Relaxed structures: Pnma PtSi(101) on Cmc21 HfGeTe4(010)

3 cells of PtSi(101) on 2 of HfGeTe4(010), with [10-1] along [100]; the film is strained by +2.0% and −2.5% in the plane and −0.1% along its normal. The learned potential PET-MAD placed the film on the substrate, for up to three pairs of terminations. DFT then relaxed up to 6 Å on each side of the interface, with the rest of the substrate held and the rest of the film rigid, and the same atoms of each slab alone.

The interface (12 Ge, 12 Hf, 36 Pt, 36 Si and 48 Te atoms), relaxed in r2SCAN+rVV10:
144
Lattice="7.9606 0 0 0 11.0356 0 0 0 50.4" pbc="T T F"
Te 0.003 10.693 7.207
Te 3.983 10.693 7.207
Te 0.002 2.099 8.453
Te 3.982 2.099 8.453
Te 1.984 8.017 8.795
Te 5.965 8.017 8.795
Hf 1.988 0.031 9.334
Hf 5.969 0.031 9.334
Te 1.99 4.679 10.46
Te 5.97 4.679 10.46
Ge 3.977 7.636 10.559
Ge 7.958 7.636 10.559
Ge 1.988 2.111 11.237
Ge 5.969 2.111 11.237
Te -0.001 10.209 11.341
Te 3.98 10.209 11.341
Hf 0 5.528 12.461
Hf 3.98 5.528 12.461
Te 0 2.525 12.984
Te 3.98 2.525 12.984
Te 1.99 7.589 13.293
Te 5.97 7.589 13.293
Te 1.99 5.193 14.627
Te 5.97 5.193 14.627
Te 1.99 10.711 15.244
Te 5.97 10.711 15.244
Te 1.99 2.071 16.578
Te 5.97 2.071 16.578
Te 0 8.043 16.886
Te 3.98 8.043 16.886
Hf 0 0.01 17.41
Hf 3.98 0.01 17.41
Te 0 4.68 18.558
Te 3.98 4.68 18.558
Ge 1.99 7.607 18.632
Ge 5.97 7.607 18.632
Ge 0 2.09 19.336
Ge 3.98 2.09 19.336
Te 1.99 10.198 19.41
Te 5.97 10.198 19.41
Hf 1.99 5.528 20.558
Hf 5.97 5.528 20.558
Te 1.99 2.525 21.082
Te 5.97 2.525 21.082
Te 0 7.589 21.39
Te 3.98 7.589 21.39
Te 0 5.193 22.724
Te 3.98 5.193 22.724
Te 0 10.711 23.341
Te 3.98 10.711 23.341
Te 0 2.071 24.675
Te 3.98 2.071 24.675
Te 1.99 8.043 24.983
Te 5.97 8.043 24.983
Hf 1.991 0.003 25.484
Hf 5.973 11.02 25.498
Te 6.016 4.621 26.609
Te 2.021 4.729 26.676
Ge 7.937 7.645 26.768
Ge 4.004 7.654 26.757
Ge 5.981 2.035 27.39
Ge 2.007 2.112 27.366
Te 0.02 10.212 27.507
Te 3.969 10.211 27.501
Hf 4.145 5.517 28.607
Hf 7.891 5.514 28.658
Te 0.019 2.422 29.143
Te 3.985 2.368 29.163
Te 5.994 7.616 29.317
Te 2.025 7.591 29.718
Te 2.088 4.881 30.41
Te 5.934 4.727 30.86
Si 7.832 10.107 32.136
Pt 1.526 8.496 32.635
Pt 1.476 0.591 32.766
Si 0.19 2.629 32.799
Pt 5.734 2.804 32.804
Pt 5.701 6.506 32.837
Pt 5.587 10.157 32.767
Pt 1.698 4.562 32.91
Si 0.174 6.509 32.89
Si 3.337 6.493 33.419
Si 3.309 10.13 33.401
Si 3.398 2.849 33.477
Si 5.381 0.918 34.227
Si 5.419 4.641 34.288
Si 5.379 8.388 34.269
Si 0.661 8.41 34.849
Si 0.663 0.889 34.942
Si 0.67 4.631 35.024
Pt 3.06 1.038 35.126
Pt 3.034 8.293 35.134
Pt 7.107 2.765 35.222
Pt 3.123 4.705 35.233
Pt 7.109 6.511 35.223
Pt 7.049 10.144 35.269
Pt 5.374 0.955 36.731
Pt 5.424 4.628 36.738
Pt 5.376 8.301 36.737
Pt 1.439 2.841 36.781
Pt 1.433 6.494 36.781
Pt 1.455 10.192 36.774
Si 3.82 2.798 36.905
Si 3.82 6.481 36.92
Si 3.816 10.153 36.887
Si 7.05 2.804 37.619
Si 7.05 6.482 37.619
Si 7.05 10.161 37.619
Si 1.146 0.985 38.357
Si 1.146 4.664 38.357
Si 1.146 8.342 38.357
Si 4.399 0.977 39.078
Si 4.399 4.655 39.078
Si 4.399 8.334 39.078
Pt 6.784 0.969 39.191
Pt 2.815 2.82 39.241
Pt 6.784 4.647 39.191
Pt 2.815 6.499 39.241
Pt 6.784 8.326 39.191
Pt 2.815 10.177 39.241
Pt 1.14 0.978 40.746
Pt 1.14 4.657 40.746
Pt 1.14 8.335 40.746
Pt 5.174 2.814 40.755
Pt 5.174 6.492 40.755
Pt 5.174 10.171 40.755
Si 7.583 2.816 41.028
Si 7.583 6.495 41.028
Si 7.583 10.173 41.028
Si 2.901 2.814 41.719
Si 2.901 6.492 41.719
Si 2.901 10.171 41.719
Si 5.007 0.975 42.563
Si 5.007 4.653 42.563
Si 5.007 8.332 42.563
Pt 2.671 0.974 43.139
Pt 2.671 4.652 43.139
Pt 2.671 8.331 43.139
Pt 6.694 2.816 43.173
Pt 6.694 6.495 43.173
Pt 6.694 10.173 43.173
Si 0.268 0.978 43.3
Si 0.268 4.657 43.3
Si 0.268 8.335 43.3

The strained slab of Pnma PtSi(101) alone (36 Pt and 36 Si atoms), relaxed in r2SCAN+rVV10:
72
Lattice="7.9606 0 0 0 11.0356 0 0 0 24" pbc="T T F"
Si 0.095 2.747 6.609
Si 0.095 6.426 6.608
Si 0.095 10.104 6.607
Pt 1.578 0.903 6.747
Pt 1.578 4.582 6.747
Pt 1.578 8.261 6.747
Pt 5.676 2.765 6.912
Pt 5.676 6.444 6.912
Pt 5.676 10.122 6.912
Si 3.321 2.768 7.444
Si 3.321 6.447 7.444
Si 3.321 10.126 7.444
Si 5.363 0.926 8.284
Si 5.363 4.605 8.283
Si 5.363 8.283 8.284
Si 0.732 0.923 8.919
Si 0.732 4.601 8.919
Si 0.732 8.28 8.919
Pt 3.09 0.94 9.247
Pt 7.209 2.76 9.246
Pt 3.09 4.619 9.247
Pt 7.209 6.439 9.246
Pt 3.09 8.297 9.247
Pt 7.209 10.117 9.246
Pt 5.49 0.922 10.751
Pt 1.511 2.781 10.827
Pt 5.49 4.601 10.751
Pt 1.511 6.46 10.827
Pt 5.49 8.279 10.751
Pt 1.511 10.138 10.827
Si 3.898 2.765 10.912
Si 3.898 6.444 10.912
Si 3.898 10.123 10.912
Si 7.125 2.759 11.632
Si 7.125 6.437 11.632
Si 7.125 10.116 11.632
Si 1.221 0.94 12.37
Si 1.221 4.619 12.37
Si 1.221 8.297 12.37
Si 4.474 0.931 13.091
Si 4.474 4.61 13.091
Si 4.474 8.288 13.091
Pt 6.858 0.924 13.204
Pt 6.858 4.602 13.204
Pt 6.858 8.281 13.204
Pt 2.889 2.775 13.254
Pt 2.889 6.453 13.254
Pt 2.889 10.132 13.254
Pt 1.215 0.933 14.759
Pt 5.248 2.768 14.768
Pt 1.215 4.611 14.759
Pt 5.248 6.447 14.768
Pt 1.215 8.29 14.759
Pt 5.248 10.126 14.768
Si 7.658 2.771 15.041
Si 7.658 6.45 15.041
Si 7.658 10.128 15.041
Si 2.976 2.768 15.732
Si 2.976 6.447 15.732
Si 2.976 10.125 15.732
Si 5.082 0.929 16.576
Si 5.082 4.608 16.576
Si 5.082 8.286 16.576
Pt 2.745 0.928 17.152
Pt 6.769 2.771 17.186
Pt 2.745 4.607 17.152
Pt 6.769 6.45 17.186
Pt 2.745 8.285 17.152
Pt 6.769 10.128 17.186
Si 0.343 0.933 17.313
Si 0.343 4.612 17.313
Si 0.343 8.29 17.313
